Relaxed crystal structures

TaNbO4 (P21/c), relaxed in HSE06:
{"group": "P2_1/c", "cell": {"a": 11.854, "b": 4.851, "c": 5.699, "beta": 121.57}, "sites": [["Nb", "4e", 0.1161, 0.9794, 0.0191], ["Ta", "4e", 0.6162, 0.9796, 0.0156], ["O", "4e", 0.059, 0.2258, 0.2208], ["O", "4e", 0.5606, 0.2279, 0.2225], ["O", "4e", 0.2017, 0.6999, 0.2965], ["O", "4e", 0.7012, 0.701, 0.3014]]}

Ba5Nb2O10 (Cmc21), relaxed in HSE06:
{"group": "Cmc2_1", "cell": {"a": 6.055, "b": 10.678, "c": 18.101}, "sites": [["Ba", "4a", 0, -0.0076, 0], ["Ba", "4a", 0, 0.003, 0.2679], ["Ba", "4a", 0, 0.3118, 0.6584], ["Ba", "4a", 0, 0.3194, 0.8827], ["Ba", "4a", 0, 0.3449, 0.109], ["Nb", "4a", 0, 0.3459, 0.4662], ["Nb", "4a", 0, 0.3325, 0.3045], ["O", "4a", 0, 0.0769, 0.6351], ["O", "4a", 0, 0.1966, 0.4003], ["O", "4a", 0, 0.4674, 0.2393], ["O", "4a", 0, 0.519, 0.4985], ["O", "8b", 0.2207, 0.4053, 0.3786], ["O", "8b", 0.2264, 0.231, 0.2616], ["O", "8b", 0.2375, 0.2956, 0.5264]]}

CaNb4O6 (P4/mmm), relaxed in HSE06:
{"group": "P4/mmm", "cell": {"a": 4.143, "c": 7.991}, "sites": [["Ca", "1a", 0, 0, 0], ["Nb", "2e", 0, 0.5, 0.5], ["Nb", "2h", 0.5, 0.5, 0.2506], ["O", "1b", 0, 0, 0.5], ["O", "1c", 0.5, 0.5, 0], ["O", "4i", 0, 0.5, 0.2337]]}
